Relaxed point defects in BaTe2Ca (P-3m1)

Each is one defect in a periodic cell, named by the atoms that it adds and removes. Nearby atoms may have rearranged, and its site needn't be the most stable one. Unless it was free, the lattice is the bulk crystal's, which may come from another functional.

Te in place of one Ba atom (Ba20Ca21Te43, charge -1, atomic moments summing to 0.6 μB), loosely relaxed in r2SCAN+rVV10:
84
Lattice="9.4316 8.168 0 -2.3579 12.252 0 0 0 23.2616" pbc="T T T"
Ba 2.374 4.089 0.032
Ba -0.014 8.165 0.018
Ba 4.724 8.173 0.017
Ba 2.341 12.208 0.021
Ba 7.081 20.375 -0.001
Te -0.091 2.713 1.981
Te 2.432 14.934 2.03
Te 7.049 6.79 2.143
Te 2.357 6.865 2.114
Te -0.026 10.902 2.075
Te 4.76 10.875 2.139
Te 7.052 14.975 2.152
Te 2.129 2.772 4.167
Ba 4.623 5.365 4.239
Ba 0.019 5.465 4.25
Ba 2.303 9.649 4.242
Ba 7.169 9.501 4.293
Ba 4.65 13.59 4.281
Ba 7.115 17.783 4.259
Te 4.697 8.158 6.349
Te 0.007 8.173 6.398
Te 7.104 12.247 6.391
Te 4.713 16.324 6.378
Te 2.381 12.242 6.451
Te 7.049 20.389 6.466
Te 2.4 4.063 6.71
Ca 7.07 6.792 8.096
Ca 2.364 6.939 8.149
Ca 0.001 10.938 8.08
Ca 4.709 10.882 8.097
Ca 7.078 14.974 8.107
Ca -0.049 2.617 8.152
Ca 2.453 14.858 8.159
Te 0.01 5.435 9.873
Te 4.703 5.427 9.874
Te 2.357 9.539 9.925
Te 7.044 9.507 9.924
Te 0.007 13.583 9.935
Te 4.765 13.592 9.929
Te 7.076 17.67 9.898
Ca 2.355 4.07 11.617
Ca 4.708 8.147 11.641
Ca -0.009 8.153 11.631
Ca 7.095 12.235 11.643
Ca 4.727 16.33 11.632
Ca 7.077 20.383 11.633
Ca 2.364 12.244 11.651
Te 0.004 2.704 13.396
Te 2.353 6.787 13.396
Te 7.07 6.788 13.399
Te 0.002 10.869 13.406
Te 4.719 10.876 13.402
Te 2.362 14.968 13.395
Te 7.079 14.959 13.406
Ca 0.001 5.427 15.146
Ca 4.714 5.431 15.144
Ca 2.358 9.513 15.144
Ca 7.075 9.514 15.143
Ca 0.002 13.598 15.142
Ca 4.718 13.6 15.145
Ca 7.075 17.682 15.148
Te 2.355 4.07 16.87
Te 0.002 8.155 16.878
Te 4.714 8.156 16.868
Te 2.359 12.243 16.872
Te 7.075 12.23 16.874
Te 4.713 16.324 16.875
Te 7.074 20.404 16.873
Ba 0.002 2.703 19.01
Ba 2.361 6.79 19.006
Ba 7.067 6.802 19.001
Ba 0.012 10.889 19.007
Ba 4.71 10.878 19.005
Ba 7.073 14.95 18.995
Ba 2.344 14.969 19.008
Te 0.004 5.429 21.117
Te 4.716 5.448 21.128
Te 2.36 9.506 21.116
Te 7.072 9.525 21.124
Te -0.003 13.611 21.134
Te 4.693 13.614 21.103
Te 7.076 17.683 21.088
Ba 7.02 12.295 23.23
Ba 4.737 16.349 23.247

Te in place of one Ca atom (Ba21Ca20Te43, charge +2), relaxed in r2SCAN+rVV10:
84
Lattice="9.4316 8.168 0 -2.3579 12.252 0 0 0 23.2616" pbc="T T T"
Ba 2.353 4.083 0.005
Ba 4.708 8.15 0.004
Ba 0.013 8.16 0.007
Ba -2.356 12.243 -0.001
Te -0.01 2.719 2.132
Te 7.074 6.784 2.129
Te 0.009 10.891 2.131
Te 4.707 10.878 2.139
Te 2.358 14.975 2.136
Te 7.082 14.963 2.139
Te 2.358 6.797 2.161
Ba 7.07 9.5 4.227
Ba -0.013 13.619 4.232
Ba 4.716 13.606 4.225
Ba 7.094 17.696 4.231
Ba 0.004 5.426 4.255
Ba 4.725 5.441 4.256
Ba 2.345 9.526 4.255
Te 2.38 4.068 6.433
Te -0.02 8.149 6.435
Te 4.712 8.184 6.427
Te -2.358 12.247 6.386
Te 7.051 12.196 6.408
Te 2.335 12.291 6.408
Te 4.774 16.331 6.415
Ca 0.006 2.723 8.06
Ca 2.358 6.801 8.118
Ca 7.062 6.804 8.059
Ca 0.008 10.882 8.057
Ca 4.628 10.921 8.063
Ca 7.089 14.861 8.058
Ca 2.437 15.028 8.061
Te -0.012 5.435 9.887
Te 4.726 5.435 9.889
Te 2.355 9.542 9.889
Te 7.195 9.452 9.939
Te -0.128 13.53 9.941
Te 4.719 13.614 9.873
Te 7.074 17.845 9.936
Ca 2.37 4.1 11.621
Ca 0.017 8.138 11.626
Ca 4.688 8.164 11.621
Ca 2.387 12.249 11.637
Ca 7.06 12.269 11.638
Ca 4.701 16.309 11.64
Te 7.075 20.396 11.629
Te 0.004 2.577 13.322
Te 7.208 6.884 13.32
Te -0.13 10.966 13.321
Te 2.359 6.798 13.388
Te 4.717 10.869 13.373
Te 2.349 14.976 13.372
Te 7.083 14.978 13.371
Ca 4.714 13.606 15.143
Ca 4.625 5.372 15.206
Ca -0.017 5.526 15.195
Ca 2.46 9.476 15.204
Ca 7.072 9.536 15.202
Ca 0.007 13.611 15.201
Ca 7.068 17.68 15.202
Te 0.026 8.205 16.844
Te 2.358 12.22 16.826
Te 7.089 12.26 16.834
Te 4.691 16.339 16.828
Te 2.3 4.074 16.856
Te 4.747 8.113 16.851
Te 7.074 20.411 16.872
Ba -0.021 2.708 19.031
Ba 2.357 6.801 19.034
Ba 7.087 6.784 19.03
Ba 0.007 10.899 19.026
Ba 4.723 10.877 19.005
Ba 2.348 14.957 19.004
Ba 7.074 14.978 19.003
Te -0.005 5.444 21.124
Te 4.714 5.426 21.12
Te 2.364 9.526 21.123
Te 7.063 9.515 21.131
Te -0.001 13.617 21.128
Te 4.717 13.606 21.098
Te 7.088 17.685 21.128
Ba 7.064 12.244 23.256
Ba 2.363 12.252 23.254
Ba 4.721 16.317 23.252

Te in place of one Ca atom (Ba21Ca20Te43, charge -2), relaxed in r2SCAN+rVV10:
84
Lattice="9.4316 8.168 0 -2.3579 12.252 0 0 0 23.2616" pbc="T T T"
Ba -0.005 8.187 0.029
Ba 4.751 8.185 0.012
Ba -2.306 12.262 0.006
Ba 2.369 12.25 0.044
Ba 4.68 16.356 0.01
Te -0.005 2.737 2.06
Te 2.398 6.839 2.098
Te 7.161 6.876 2.098
Te 7.017 14.925 2.053
Te 2.243 15.011 2.09
Te 0.02 10.913 2.161
Te 4.755 10.868 2.152
Ba 0.005 5.478 4.211
Ba 4.856 5.535 4.191
Ba 4.542 13.676 4.177
Ba 7.102 17.578 4.243
Ba 2.384 9.54 4.306
Ba 7.234 9.604 4.46
Ba -0.172 13.669 4.45
Te 2.816 4.152 6.361
Te 0.054 8.119 6.398
Te 4.721 8.155 6.404
Te 2.305 12.217 6.411
Te 6.588 12.338 6.374
Te 4.748 16.289 6.404
Te 7.054 20.066 6.382
Te -0.028 3.493 6.749
Ca 7.074 6.771 8.143
Ca -0.029 10.868 8.148
Ca 7.131 14.944 8.146
Ca 2.345 6.751 8.16
Ca 4.626 10.789 8.225
Ca 2.449 14.873 8.205
Te 4.731 5.395 9.934
Te 6.973 9.448 9.915
Te 2.32 9.481 9.942
Te 0.099 13.537 9.913
Te 7.06 17.668 9.934
Te 0.012 5.579 10.008
Te 4.76 13.581 9.957
Ca 0.002 0.049 11.52
Ca 2.315 4.021 11.539
Ca 7.15 12.182 11.544
Ca 4.718 8.128 11.646
Ca -0.018 8.177 11.694
Ca 2.357 12.232 11.652
Ca 4.725 16.314 11.659
Te 0.008 2.696 13.412
Te 2.37 6.776 13.445
Te 7.094 6.787 13.428
Te -0.011 10.89 13.448
Te 4.728 10.874 13.433
Te 7.058 14.947 13.447
Te 2.359 14.968 13.436
Ca 0 5.428 15.128
Ca 4.723 5.435 15.136
Ca 2.365 9.512 15.136
Ca 7.08 9.509 15.131
Ca 0.007 13.605 15.136
Ca 4.718 13.592 15.137
Ca 7.072 17.686 15.138
Te 2.357 4.077 16.892
Te -0.003 8.156 16.894
Te 4.723 8.16 16.897
Te -2.347 12.245 16.899
Te 2.36 12.238 16.897
Te 7.08 12.232 16.896
Te 4.715 16.324 16.894
Ba 0.009 2.719 19.004
Ba 2.359 6.811 19.004
Ba 7.079 6.799 18.997
Ba 0.007 10.884 19.01
Ba 4.719 10.886 19.011
Ba 2.363 14.974 19.001
Ba 7.064 14.968 19.001
Te -0.014 5.459 21.118
Te 4.712 5.457 21.117
Te 2.362 9.532 21.138
Te 7.094 9.517 21.114
Te 0.021 13.616 21.121
Te 4.71 13.617 21.132
Te 7.07 17.695 21.128
Ba 2.333 4.112 23.244
Ba 7.059 12.222 23.25

Te in place of one Ca atom (Ba21Ca20Te43, charge +1, atomic moments summing to 0.6 μB), relaxed in r2SCAN+rVV10:
84
Lattice="9.4316 8.168 0 -2.3579 12.252 0 0 0 23.2616" pbc="T T T"
Ba 2.357 4.087 0.002
Ba 0.003 8.164 0.007
Ba 4.712 8.156 -0.001
Ba -2.357 12.245 0
Ba 2.36 12.251 -0.001
Te -0.004 2.716 2.127
Te 2.355 6.799 2.145
Te 7.074 6.79 2.128
Te 0.008 10.886 2.131
Te 4.716 10.876 2.129
Te 2.356 14.972 2.134
Te 7.074 14.955 2.134
Ba 7.076 9.496 4.243
Ba -0.009 13.603 4.246
Ba 4.709 13.587 4.241
Ba 7.088 17.681 4.243
Ba -0.002 5.418 4.256
Ba 4.716 5.442 4.256
Ba 2.363 9.52 4.262
Te 2.375 4.054 6.416
Te 0.011 8.131 6.375
Te 4.74 8.161 6.429
Te 7.054 12.179 6.394
Te 2.317 12.257 6.419
Te 4.728 16.308 6.367
Te 7.075 20.397 6.393
Ca 0.005 2.714 8.085
Ca 7.104 6.747 8.109
Ca 2.364 6.792 8.115
Ca -0.038 10.82 8.107
Ca 4.641 10.899 8.078
Ca 7.085 14.879 8.058
Ca 2.418 15.002 8.079
Te 7.068 17.526 9.796
Te 0.009 5.412 9.863
Te 4.719 5.423 9.885
Te 2.358 9.522 9.885
Te 4.703 13.57 9.866
Te 7.207 9.453 9.957
Te -0.133 13.527 9.958
Ca -0.019 8.113 11.596
Ca 4.7 8.162 11.625
Te -2.356 12.247 11.632
Ca 2.373 12.243 11.637
Ca 4.73 16.287 11.606
Ca 2.344 4.116 11.657
Ca 7.095 12.288 11.664
Te 7.203 6.873 13.303
Te -0.125 10.944 13.306
Te 2.371 6.831 13.393
Te 4.717 10.884 13.374
Te 2.356 14.982 13.376
Te 7.067 14.989 13.397
Te 0.004 2.876 13.464
Ca 4.709 13.614 15.145
Ca -0.029 13.657 15.148
Ca 4.661 5.405 15.18
Ca -0.01 5.524 15.2
Ca 2.43 9.506 15.177
Ca 7.109 9.582 15.152
Ca 7.069 17.691 15.173
Te 4.754 8.149 16.841
Te 2.333 12.243 16.83
Te 4.701 16.351 16.845
Te -0.001 0.008 16.864
Te 2.345 4.098 16.892
Te 0.02 8.222 16.866
Te 7.063 12.276 16.885
Ba -0.012 2.724 19.016
Ba 2.369 6.819 19.022
Ba 7.082 6.804 19.013
Ba -0.001 10.914 19.019
Ba 4.707 10.886 18.998
Ba 2.358 14.965 19.004
Ba 7.071 14.988 19.007
Te 4.72 5.437 21.128
Te -0.002 5.451 21.127
Te 2.357 9.534 21.132
Te 7.068 9.525 21.13
Te -0.001 13.621 21.133
Te 4.717 13.608 21.117
Te 7.078 17.696 21.131
Ba 7.07 12.245 23.255
Ba 4.718 16.324 23.259

Te in place of one Ca atom (Ba21Ca20Te43, charge -1, atomic moments summing to 0.6 μB), relaxed in r2SCAN+rVV10:
84
Lattice="9.4316 8.168 0 -2.3579 12.252 0 0 0 23.2616" pbc="T T T"
Ba 0.003 8.177 0.012
Ba 4.728 8.175 0.01
Ba 2.367 12.25 0.016
Ba 4.708 16.346 0.001
Te -0.001 2.73 2.078
Te 2.36 6.811 2.133
Te 7.142 6.853 2.105
Te 0.013 10.906 2.146
Te 7.065 14.927 2.102
Te 2.284 15.004 2.103
Te 4.736 10.879 2.151
Ba 4.827 5.525 4.194
Ba 4.593 13.67 4.191
Ba 7.103 17.61 4.235
Ba 0.009 5.41 4.275
Ba 2.368 9.533 4.295
Ba 7.157 9.57 4.346
Ba -0.089 13.637 4.336
Te 2.721 4.156 6.394
Te 0.029 8.12 6.397
Te 4.717 8.164 6.394
Te 2.336 12.239 6.4
Te 6.716 12.342 6.41
Te 4.737 16.329 6.397
Te 7.062 20.163 6.387
Te -0.004 3.138 6.796
Ca 2.358 6.82 8.204
Ca 7.044 6.797 8.175
Ca 4.641 10.806 8.236
Ca 0.008 10.882 8.176
Ca 2.441 14.885 8.228
Ca 7.094 15.018 8.198
Te 4.724 5.409 9.923
Te 0.006 5.553 9.918
Te 2.328 9.505 9.944
Te 6.975 9.463 9.907
Te 0.095 13.549 9.904
Te 4.756 13.594 9.945
Te 7.059 17.701 9.924
Ca 0.001 0.059 11.544
Ca 2.307 4.034 11.547
Ca 7.145 12.195 11.554
Ca 4.725 8.141 11.667
Ca -0.02 8.157 11.679
Ca 2.352 12.248 11.674
Ca 4.721 16.326 11.677
Te 0.005 2.709 13.399
Te 2.359 6.777 13.424
Te 7.094 6.792 13.424
Te -0.016 10.886 13.431
Te 4.728 10.883 13.424
Te 7.064 14.946 13.427
Te 2.352 14.977 13.425
Ca -0.001 5.431 15.136
Ca 4.717 5.437 15.139
Ca 2.359 9.515 15.135
Ca 7.077 9.515 15.137
Ca 0.004 13.605 15.138
Ca 4.716 13.597 15.139
Ca 7.076 17.686 15.141
Te 2.355 4.077 16.891
Te 0.001 8.156 16.891
Te 4.718 8.158 16.893
Te -2.351 12.247 16.893
Te 2.359 12.241 16.892
Te 7.077 12.235 16.893
Te 4.718 16.326 16.892
Ba 0.002 2.719 19.002
Ba 2.36 6.806 19.002
Ba 7.077 6.802 18.995
Ba 0.007 10.885 19.001
Ba 4.718 10.884 19.004
Ba 2.362 14.974 18.995
Ba 7.071 14.966 18.995
Te 4.719 5.449 21.131
Te -0.009 5.454 21.129
Te 2.361 9.528 21.14
Te 7.08 9.517 21.128
Te 0.016 13.616 21.127
Te 4.713 13.617 21.135
Te 7.075 17.693 21.132
Ba 2.342 4.106 23.239
Ba 7.063 12.231 23.245
Ba -2.325 12.26 23.246

Ba in place of one Te atom (Ba22Ca21Te41, charge +2), loosely relaxed in r2SCAN+rVV10:
84
Lattice="9.4316 8.168 0 -2.3579 12.252 0 0 0 23.2616" pbc="T T T"
Te -0.007 2.652 2.098
Te 2.345 6.809 2.149
Te 7.075 6.79 2.149
Te 0.068 10.921 2.096
Te 4.733 10.898 2.148
Te 2.303 15.018 2.099
Te 7.074 14.973 2.135
Ba -0.002 5.324 4.157
Ba 2.383 9.559 4.248
Ba 0.001 13.609 4.225
Ba 4.613 13.672 4.161
Ba 7.181 17.759 4.156
Ba 4.682 5.451 4.253
Ba 7.093 9.491 4.253
Te 0.037 7.932 6.26
Te 6.852 12.331 6.27
Te 4.909 16.483 6.269
Te 4.719 8.171 6.407
Te 2.23 12.307 6.535
Te 2.37 3.934 6.567
Te -2.232 12.324 6.55
Ca -0.479 2.983 7.985
Ca 0.007 10.336 7.97
Ca 2.846 15.222 7.975
Ca 2.409 6.753 8.126
Ca 7.101 6.876 8.134
Ca 4.631 10.884 8.137
Ca 7.084 14.972 8.113
Ba -0.006 13.63 9.267
Te 4.737 5.443 9.891
Te 0.015 5.475 9.88
Te 2.335 9.473 9.898
Te 7.014 9.546 9.896
Te 4.768 13.615 9.886
Te 7.07 17.688 9.887
Ca -0.031 8.183 11.684
Ca 4.705 8.167 11.666
Ca 7.115 12.262 11.672
Ca 4.716 16.301 11.677
Ca 2.355 4.406 11.808
Ca 9.148 8.042 11.788
Ca 2.629 12.102 11.774
Te 0.07 2.697 13.293
Te -0.006 10.982 13.264
Te 2.287 14.933 13.272
Te 7.073 14.971 13.398
Te 6.977 6.74 13.457
Te 2.345 6.924 13.474
Te 4.819 10.848 13.457
Ca 0 13.615 15.138
Ca -0.019 5.441 15.184
Ca 4.674 5.414 15.214
Ca 7.116 9.514 15.212
Ca 2.351 9.583 15.213
Ca 4.717 13.629 15.177
Ca 7.082 17.688 15.173
Te 2.333 4.069 16.863
Te -0.001 8.185 16.855
Te 4.715 8.168 16.872
Te -2.338 12.239 16.858
Te 7.08 12.245 16.859
Te 2.355 12.278 16.859
Te 4.704 16.33 16.856
Ba -0.003 2.711 19.013
Ba 2.354 6.806 19.007
Ba 7.075 6.802 19.006
Ba 0.01 10.898 19.013
Ba 4.716 10.894 19.007
Ba 2.349 14.98 19.013
Ba 7.074 14.974 18.994
Te -0.012 5.449 21.11
Te 4.712 5.448 21.124
Te 2.361 9.531 21.124
Te 7.074 9.523 21.124
Te -0.001 13.614 21.125
Te 4.724 13.624 21.11
Te 7.078 17.685 21.11
Ba 2.331 4.095 23.217
Ba 0.005 8.168 23.233
Ba 4.715 8.167 23.249
Ba -2.353 12.221 23.218
Ba 7.072 12.249 23.229
Ba 2.384 12.271 23.217
Ba 4.715 16.339 23.231

Ba in place of one Te atom (Ba22Ca21Te41, charge +4), loosely relaxed in r2SCAN+rVV10:
84
Lattice="9.4316 8.168 0 -2.3579 12.252 0 0 0 23.2616" pbc="T T T"
Te -0.004 2.668 2.103
Te 2.354 6.811 2.135
Te 7.071 6.801 2.135
Te 0.049 10.92 2.103
Te 4.724 10.893 2.135
Te 2.314 15.006 2.106
Te 7.073 14.975 2.125
Ba 0.006 5.362 4.135
Ba 4.644 13.652 4.139
Ba 7.143 17.747 4.133
Ba 4.691 5.459 4.204
Ba 2.377 9.55 4.199
Ba 7.082 9.503 4.205
Ba -0.001 13.619 4.203
Te 0.018 7.997 6.282
Te 6.918 12.323 6.292
Te 4.859 16.445 6.289
Te 4.713 8.176 6.389
Te 2.362 3.977 6.54
Te -2.256 12.324 6.537
Te 2.252 12.315 6.539
Ca -0.007 10.526 7.842
Ca -0.311 2.915 7.866
Ca 2.677 15.164 7.857
Ca 2.391 6.791 8.04
Ca 7.081 6.861 8.039
Ca 4.671 10.883 8.045
Ca 7.073 14.982 8.045
Te 0.037 5.445 9.845
Te 4.697 5.416 9.861
Te 7.108 9.528 9.862
Te 2.322 9.597 9.872
Te 4.677 13.59 9.857
Te 7.076 17.764 9.851
Ba 0.031 13.534 10.617
Ca -0.051 8.226 11.616
Ca 4.715 8.167 11.626
Ca 7.154 12.266 11.612
Ca 4.687 16.267 11.616
Ca 2.358 4.702 11.838
Ca 8.871 7.858 11.874
Ca 2.927 11.927 11.892
Te 0.203 2.611 13.068
Te -0.007 11.072 13.128
Te 2.175 14.845 13.083
Te 7.075 14.974 13.346
Te 6.825 6.622 13.524
Te 2.325 7.089 13.512
Te 5.014 10.763 13.528
Ca -0.029 5.516 15.209
Ca -0.001 13.606 15.164
Ca 4.806 13.597 15.215
Ca 7.028 17.63 15.211
Ca 4.596 5.437 15.318
Ca 7.13 9.419 15.332
Ca 2.407 9.614 15.318
Te 2.281 4.054 16.818
Te -0.007 8.22 16.834
Te -2.3 12.193 16.826
Te 7.135 12.222 16.836
Te 2.379 12.318 16.812
Te 4.667 16.296 16.831
Te 4.712 8.157 16.928
Ba -0.002 2.687 19.05
Ba 7.086 6.779 19.05
Ba 0.036 10.902 19.047
Ba 4.726 10.911 19.047
Ba 2.332 14.988 19.044
Ba 7.075 14.97 19.022
Ba 2.331 6.799 19.054
Te -0.019 5.434 21.115
Te 4.708 5.448 21.122
Te 2.371 9.533 21.12
Te 7.072 9.516 21.12
Te 0 13.613 21.132
Te 4.719 13.632 21.11
Te 7.094 17.685 21.108
Ba 2.338 4.093 23.23
Ba 0.01 8.168 23.237
Ba 4.716 8.165 23.245
Ba 7.068 12.245 23.235
Ba 2.378 12.267 23.228
Ba 4.713 16.343 23.235
Ba 7.076 20.396 23.228

Ba in place of one Te atom (Ba22Ca21Te41, charge +3, atomic moments summing to 0.3 μB), relaxed in r2SCAN+rVV10:
84
Lattice="9.4316 8.168 0 -2.3579 12.252 0 0 0 23.2616" pbc="T T T"
Te -0.032 2.676 2.087
Te 2.328 6.828 2.132
Te 7.06 6.816 2.109
Te 0.039 10.93 2.092
Te 4.706 10.899 2.142
Te 2.338 14.995 2.131
Te 7.045 14.96 2.113
Ba -0.033 5.358 4.138
Ba 7.116 17.741 4.087
Ba 4.681 5.492 4.177
Ba 7.049 9.523 4.213
Ba 2.344 9.56 4.203
Ba -0.036 13.643 4.196
Ba 4.675 13.629 4.194
Te -0.031 8 6.259
Te 4.854 16.469 6.267
Te 0.01 0.039 6.44
Te 4.66 8.201 6.394
Te 6.985 12.273 6.383
Te 2.335 4.06 6.457
Te 2.156 12.365 6.622
Ca -0.167 10.509 7.81
Ca 2.621 15.298 7.804
Ca -0.153 2.804 8.086
Ca 2.331 6.82 8.064
Ca 7.037 6.888 8.063
Ca 4.639 10.915 8.085
Ca 7.027 14.972 8.071
Te -0.057 5.537 9.849
Te 4.646 5.424 9.867
Te 6.957 9.561 9.866
Te 2.242 9.693 9.899
Te 4.535 13.619 9.888
Te 7.031 17.772 9.857
Ba 0.712 13.201 10.291
Ca 4.7 8.146 11.642
Ca -0.07 8.237 11.634
Ca 7.133 12.263 11.636
Ca 4.677 16.315 11.636
Ca 2.225 4.488 11.738
Ca 9.012 8.093 11.731
Ca 2.964 11.905 12.112
Te 2.21 14.874 13.148
Te 0.092 2.682 13.241
Te 0.003 11.076 13.156
Te 6.956 6.711 13.449
Te 2.33 6.968 13.435
Te 7.055 14.975 13.353
Te 5.066 10.712 13.606
Ca 0 13.62 15.142
Ca 4.657 5.428 15.212
Ca -0.014 5.453 15.172
Ca 4.817 13.609 15.231
Ca 7.061 17.666 15.163
Ca 7.239 9.425 15.314
Ca 2.412 9.52 15.289
Te 2.336 4.068 16.83
Te 0.001 8.189 16.826
Te 2.388 12.272 16.801
Te 4.698 16.315 16.825
Te 4.749 8.131 16.904
Te -2.266 12.185 16.88
Te 7.139 12.227 16.874
Ba 2.351 6.791 19.039
Ba 7.094 6.776 19.049
Ba 0.052 10.88 19.05
Ba 4.734 10.886 19.032
Ba 2.353 14.974 19.021
Ba 7.087 14.973 19.024
Ba 0.024 2.698 19.054
Te -0.006 5.438 21.129
Te 4.71 5.439 21.127
Te 2.374 9.522 21.134
Te 7.074 9.516 21.122
Te 0.018 13.61 21.134
Te 4.721 13.622 21.104
Te 7.093 17.683 21.12
Ba 2.346 4.09 23.248
Ba -0.005 8.164 23.244
Ba 4.709 8.168 23.249
Ba 7.057 12.244 23.232
Ba 2.384 12.269 23.235
Ba 4.709 16.337 23.236
Ba 7.074 20.403 23.22

Ca in place of one Te atom (Ba21Ca22Te41, charge +2), loosely relaxed in r2SCAN+rVV10:
84
Lattice="9.4316 8.168 0 -2.3579 12.252 0 0 0 23.2616" pbc="T T T"
Te 0.003 2.715 2.115
Te 2.362 6.81 2.075
Te 7.08 6.812 2.114
Te -0.009 10.892 2.115
Te 4.735 10.879 2.123
Te 2.34 14.965 2.116
Te 7.078 15.003 2.112
Ba 0.016 5.451 4.161
Ba 4.711 5.455 4.166
Ba 2.352 9.523 4.168
Ba 7.102 9.519 4.218
Ba -0.016 13.597 4.217
Ba 4.721 13.619 4.17
Ba 7.071 17.724 4.219
Te 7.089 12.304 6.349
Te 2.369 4.107 6.358
Te 0.009 8.142 6.363
Te 4.687 8.167 6.36
Te 2.404 12.235 6.354
Te 4.676 16.319 6.355
Ca -2.354 12.246 7.713
Ca 2.355 6.808 8.095
Ca 4.791 10.902 8.063
Ca 2.334 14.915 8.072
Ca 7.032 15.027 8.074
Ca 0.003 3.307 8.186
Ca 6.563 6.519 8.188
Ca 0.515 10.596 8.182
Te 7.224 9.449 9.672
Te -0.142 13.517 9.667
Te 7.068 17.86 9.669
Te 4.718 13.614 9.851
Te 4.539 5.309 9.98
Te -0.028 5.661 9.983
Te 2.57 9.451 9.979
Ca 2.269 4.069 11.736
Ca 4.773 8.098 11.735
Ca 0.035 8.25 11.735
Ca -2.357 12.247 11.693
Ca 2.41 12.247 11.66
Ca 7.051 12.293 11.66
Ca 4.69 16.293 11.659
Te 4.753 10.875 13.349
Te 2.328 14.949 13.345
Te 7.07 15.01 13.347
Te -0.044 2.713 13.359
Te 2.36 6.805 13.397
Te 7.101 6.768 13.359
Te 0.02 10.929 13.358
Ca 4.712 5.429 15.168
Ca -0.01 5.454 15.168
Ca 2.373 9.531 15.169
Ca 7.07 9.521 15.172
Ca -0.003 13.618 15.17
Ca 4.716 13.612 15.156
Ca 7.081 17.694 15.17
Te 2.352 4.081 16.844
Te 0.002 8.173 16.843
Te 4.719 8.161 16.845
Te -2.356 12.249 16.841
Te 2.362 12.25 16.838
Te 7.073 12.255 16.84
Te 4.713 16.33 16.838
Ba -0.002 2.721 18.988
Ba 2.36 6.806 18.989
Ba 7.074 6.803 18.988
Ba 0.004 10.892 18.989
Ba 4.717 10.892 18.99
Ba 2.36 14.971 18.99
Ba 7.071 14.974 18.99
Te 0.001 5.445 21.105
Te 4.716 5.445 21.105
Te 2.36 9.528 21.104
Te 7.077 9.531 21.103
Te 0 13.612 21.103
Te 4.717 13.613 21.11
Te 7.073 17.698 21.102
Ba 2.358 4.077 23.213
Ba -0.002 8.177 23.211
Ba 4.725 8.172 23.212
Ba 2.36 12.248 23.22
Ba -2.356 12.251 23.219
Ba 7.075 12.256 23.221
Ba 4.712 16.337 23.219

Ca in place of one Te atom (Ba21Ca22Te41, charge +4), relaxed in r2SCAN+rVV10:
84
Lattice="9.4316 8.168 0 -2.3579 12.252 0 0 0 23.2616" pbc="T T T"
Te -0.001 2.678 2.096
Te 2.354 6.811 2.125
Te 7.073 6.797 2.122
Te 0.038 10.911 2.097
Te 4.725 10.891 2.124
Te 2.326 14.996 2.096
Te 7.076 14.972 2.118
Ba 0.01 5.38 4.141
Ba 4.661 13.638 4.143
Ba 7.126 17.735 4.141
Ba 4.697 5.449 4.185
Ba 2.374 9.548 4.185
Ba 7.086 9.505 4.186
Ba 0.002 13.613 4.191
Te 0.018 8.049 6.294
Te 6.967 12.294 6.294
Te 4.814 16.409 6.292
Te 4.717 8.168 6.353
Te 2.363 3.994 6.494
Te -2.277 12.299 6.492
Te 2.28 12.295 6.494
Ca -0.241 2.865 7.887
Ca 0.001 10.604 7.886
Ca 2.61 15.117 7.888
Ca 2.397 6.791 8.002
Ca 7.073 6.846 8
Ca 4.685 10.868 8.002
Ca 7.076 14.974 8.001
Te 4.732 5.439 9.841
Te 0.024 5.458 9.82
Te 2.345 9.523 9.844
Te 7.071 9.539 9.838
Te 4.726 13.594 9.822
Te 7.056 17.706 9.819
Ca -0.002 13.6 11.52
Ca -0.056 8.202 11.578
Ca 4.716 8.167 11.607
Ca 7.138 12.283 11.571
Ca 4.714 16.268 11.578
Ca 2.368 4.764 11.734
Ca 8.83 7.823 11.735
Ca 2.951 11.905 11.735
Te 0.172 2.626 13.112
Te -0.015 11.075 13.122
Te 2.193 14.857 13.11
Te 7.075 14.977 13.343
Te 6.842 6.632 13.507
Te 2.323 7.082 13.503
Te 4.987 10.786 13.498
Ca -0.028 5.54 15.212
Ca 4.814 13.586 15.211
Ca 7.001 17.625 15.212
Ca 4.598 5.461 15.312
Ca 7.113 9.424 15.311
Ca 2.425 9.616 15.308
Ca -0.003 13.609 15.293
Te 2.284 4.08 16.833
Te -0.007 8.239 16.824
Te -2.325 12.189 16.835
Te 7.139 12.22 16.826
Te 2.393 12.311 16.828
Te 4.655 16.292 16.824
Te 4.714 8.167 16.925
Ba 7.073 14.973 19.017
Ba -0.006 2.693 19.055
Ba 2.329 6.812 19.056
Ba 7.079 6.775 19.053
Ba 0.03 10.9 19.054
Ba 4.735 10.912 19.053
Ba 2.337 14.991 19.054
Te -0.018 5.438 21.105
Te 4.706 5.452 21.118
Te 2.372 9.535 21.116
Te 7.073 9.513 21.117
Te -0.001 13.612 21.126
Te 4.721 13.631 21.105
Te 7.089 17.686 21.102
Ba 2.339 4.093 23.235
Ba 0.008 8.168 23.238
Ba 4.715 8.165 23.249
Ba -2.354 12.229 23.234
Ba 7.071 12.247 23.238
Ba 2.376 12.263 23.233
Ba 4.716 16.34 23.237
